Relaxed structures: Fm-3m PbSe(100) on C2/m MnPS3(001)

5 cells of PbSe(100) on 3 of MnPS3(001), with [001] along [100]; the film is strained by +1.9% and −1.9% in the plane and +0.3% along its normal. The learned potential PET-MAD placed the film on the substrate, for up to three pairs of terminations. DFT then relaxed up to 6 Å on each side of the interface, with the rest of the substrate held and the rest of the film rigid, and the same atoms of each slab alone.

The interface (18 Mn, 18 P, 40 Pb, 54 S and 40 Se atoms), relaxed in r2SCAN+rVV10:
170
Lattice="6.0274 0 0 3.0137 15.6575 0 0 0 56" pbc="T T F"
S 3.108 0 7.51
S 6.046 1.696 7.502
S 3.032 3.523 7.502
S 6.121 5.219 7.51
S 3.032 6.915 7.502
S 6.046 8.742 7.502
S 3.108 10.438 7.51
S 6.046 12.134 7.502
S 3.032 13.962 7.502
P 5.069 0 8.022
P 2.055 5.219 8.022
P 5.069 10.438 8.022
Mn 2.052 1.744 9.119
Mn 5.066 3.475 9.119
Mn 5.066 6.963 9.119
Mn 2.052 8.694 9.119
Mn 8.08 12.182 9.119
Mn 5.066 13.913 9.119
P 5.063 0 10.217
P 2.05 5.219 10.217
P 5.063 10.438 10.217
S 0.997 0 10.729
S 4.086 1.696 10.736
S 1.073 3.523 10.736
S 4.011 5.219 10.729
S 7.1 6.915 10.736
S 4.086 8.742 10.736
S 7.025 10.438 10.729
S 4.086 12.134 10.736
S 7.1 13.962 10.736
S 5.095 0 14.007
S 2.006 1.696 13.999
S 5.019 3.523 13.999
S 2.081 5.219 14.007
S 5.019 6.915 13.999
S 2.006 8.742 13.999
S 5.095 10.438 14.007
S 8.033 12.134 13.999
S 5.019 13.962 13.999
P 1.029 0 14.519
P 4.043 5.219 14.519
P 7.056 10.438 14.519
Mn 4.04 1.744 15.616
Mn 1.026 3.475 15.616
Mn 7.054 6.963 15.616
Mn 4.04 8.694 15.616
Mn 4.04 12.182 15.616
Mn 7.054 13.913 15.616
P 1.023 0 16.713
P 4.037 5.219 16.713
P 7.051 10.438 16.713
S 2.985 0 17.225
S 6.074 1.696 17.233
S 3.06 3.523 17.233
S 5.998 5.219 17.225
S 3.06 6.915 17.233
S 6.074 8.742 17.233
S 2.985 10.438 17.225
S 6.074 12.134 17.233
S 3.06 13.962 17.233
S 3.992 1.699 20.486
S 0.978 3.52 20.494
S 4.067 5.218 20.508
S 7.008 6.917 20.494
S 3.994 8.739 20.487
S 7.072 10.445 20.491
S 3.998 12.139 20.486
S 7.012 13.956 20.487
S 4.059 15.651 20.491
P 6.032 5.219 21.027
P 3.012 10.441 21.002
P 6.026 15.654 21.001
Mn 6.019 1.741 22.101
Mn 3.014 3.473 22.107
Mn 3.017 6.963 22.107
Mn 6.021 8.696 22.101
Mn 6.027 12.179 22.11
Mn 3.014 13.916 22.11
P 6.035 5.218 23.231
P 3.011 10.438 23.199
P 6.023 15.656 23.198
S 4.966 0.001 23.736
S 2.012 1.693 23.703
S 5.05 3.517 23.75
S 1.986 5.219 23.708
S 2.014 8.743 23.705
S 4.968 10.435 23.736
S 8.067 12.143 23.721
S 5.054 13.952 23.721
S 5.052 6.919 23.75
Se 3.516 2.075 27.046
Pb 0.473 2.24 27.04
Se 6.492 5.205 27.045
Pb 3.494 5.377 27.034
Se 3.511 8.338 27.04
Pb 6.508 8.504 27.036
Se 6.518 11.469 27.051
Pb 3.513 11.652 27.066
Se 3.501 14.604 27.056
Pb 6.533 14.758 27.08
Se 0.497 2.114 29.947
Se 3.487 5.245 29.94
Se 6.518 8.374 29.944
Pb 3.506 2.153 29.955
Pb 6.506 5.276 29.962
Pb 3.501 8.405 29.951
Se 3.503 11.509 29.961
Pb 6.517 11.532 29.966
Se 6.519 14.638 29.971
Pb 3.506 14.679 29.971
Pb 0.487 2.121 33.129
Se 3.501 2.121 33.129
Pb 3.501 5.253 33.129
Se 6.514 5.253 33.129
Se 3.501 8.384 33.129
Pb 6.514 8.384 33.129
Pb 3.501 11.516 33.129
Se 6.514 11.516 33.129
Se 3.501 14.647 33.129
Pb 6.514 14.647 33.129
Se 0.487 2.121 36.209
Pb 3.501 2.121 36.209
Se 3.501 5.253 36.209
Pb 6.514 5.253 36.209
Pb 3.501 8.384 36.209
Se 6.514 8.384 36.209
Se 3.501 11.516 36.209
Pb 6.514 11.516 36.209
Pb 3.501 14.647 36.209
Se 6.514 14.647 36.209
Pb 0.487 2.121 39.289
Se 3.501 2.121 39.289
Pb 3.501 5.253 39.289
Se 6.514 5.253 39.289
Se 3.501 8.384 39.289
Pb 6.514 8.384 39.289
Pb 3.501 11.516 39.289
Se 6.514 11.516 39.289
Se 3.501 14.647 39.289
Pb 6.514 14.647 39.289
Se 0.487 2.121 42.37
Pb 3.501 2.121 42.37
Se 3.501 5.253 42.37
Pb 6.514 5.253 42.37
Pb 3.501 8.384 42.37
Se 6.514 8.384 42.37
Se 3.501 11.516 42.37
Pb 6.514 11.516 42.37
Pb 3.501 14.647 42.37
Se 6.514 14.647 42.37
Pb 0.492 2.117 45.576
Se 3.507 2.107 45.564
Pb 3.506 5.248 45.576
Se 6.521 5.238 45.564
Se 3.507 8.37 45.564
Pb 6.52 8.38 45.576
Pb 3.506 11.511 45.576
Se 6.521 11.501 45.564
Se 3.507 14.633 45.564
Pb 6.52 14.643 45.576
Pb 3.499 2.126 48.447
Pb 6.513 5.258 48.447
Pb 3.499 8.389 48.447
Pb 6.513 11.521 48.447
Pb 3.499 14.652 48.447
Se 0.492 2.1 48.475
Se 3.506 5.231 48.475
Se 6.519 8.363 48.475
Se 3.506 11.494 48.475
Se 6.519 14.626 48.475

The strained slab of Fm-3m PbSe(100) alone (40 Pb and 40 Se atoms), relaxed in r2SCAN+rVV10:
80
Lattice="6.0274 0 0 3.0137 15.6575 0 0 0 34.56" pbc="T T F"
Se 3.496 2.061 6.554
Pb 0.486 2.239 6.606
Se 6.513 5.192 6.554
Pb 3.497 5.371 6.606
Se 3.493 8.324 6.554
Pb 6.511 8.504 6.606
Se 6.508 11.456 6.554
Pb 3.493 11.635 6.606
Se 3.495 14.587 6.554
Pb 6.51 14.766 6.606
Se 0.484 2.103 9.506
Pb 3.497 2.143 9.484
Se 3.497 5.234 9.506
Pb 6.511 5.274 9.483
Pb 3.495 8.405 9.484
Se 6.509 8.366 9.506
Se 3.495 11.497 9.507
Pb 6.508 11.537 9.485
Se 6.51 14.629 9.507
Pb 3.496 14.669 9.485
Pb 0.479 2.141 12.663
Se 3.493 2.141 12.663
Pb 3.493 5.273 12.663
Se 6.506 5.273 12.663
Se 3.493 8.404 12.663
Pb 6.506 8.404 12.663
Pb 3.493 11.536 12.663
Se 6.506 11.536 12.663
Se 3.493 14.667 12.663
Pb 6.506 14.667 12.663
Se 0.479 2.141 15.743
Pb 3.493 2.141 15.743
Se 3.493 5.273 15.743
Pb 6.506 5.273 15.743
Pb 3.493 8.404 15.743
Se 6.506 8.404 15.743
Se 3.493 11.536 15.743
Pb 6.506 11.536 15.743
Pb 3.493 14.667 15.743
Se 6.506 14.667 15.743
Pb 0.479 2.141 18.823
Se 3.493 2.141 18.823
Pb 3.493 5.273 18.823
Se 6.506 5.273 18.823
Se 3.493 8.404 18.823
Pb 6.506 8.404 18.823
Pb 3.493 11.536 18.823
Se 6.506 11.536 18.823
Se 3.493 14.667 18.823
Pb 6.506 14.667 18.823
Se 0.479 2.141 21.904
Pb 3.493 2.141 21.904
Se 3.493 5.273 21.904
Pb 6.506 5.273 21.904
Pb 3.493 8.404 21.904
Se 6.506 8.404 21.904
Se 3.493 11.536 21.904
Pb 6.506 11.536 21.904
Pb 3.493 14.667 21.904
Se 6.506 14.667 21.904
Pb 0.484 2.136 25.11
Se 3.499 2.127 25.098
Pb 3.498 5.268 25.11
Se 6.513 5.258 25.098
Se 3.499 8.39 25.098
Pb 6.512 8.399 25.11
Pb 3.498 11.531 25.11
Se 6.513 11.521 25.098
Se 3.499 14.653 25.098
Pb 6.512 14.663 25.11
Se 0.484 2.12 28.009
Pb 3.491 2.146 27.981
Se 3.498 5.251 28.009
Pb 6.505 5.277 27.981
Pb 3.491 8.409 27.981
Se 6.511 8.383 28.009
Se 3.498 11.514 28.009
Pb 6.505 11.54 27.981
Se 6.511 14.646 28.009
Pb 3.491 14.672 27.981
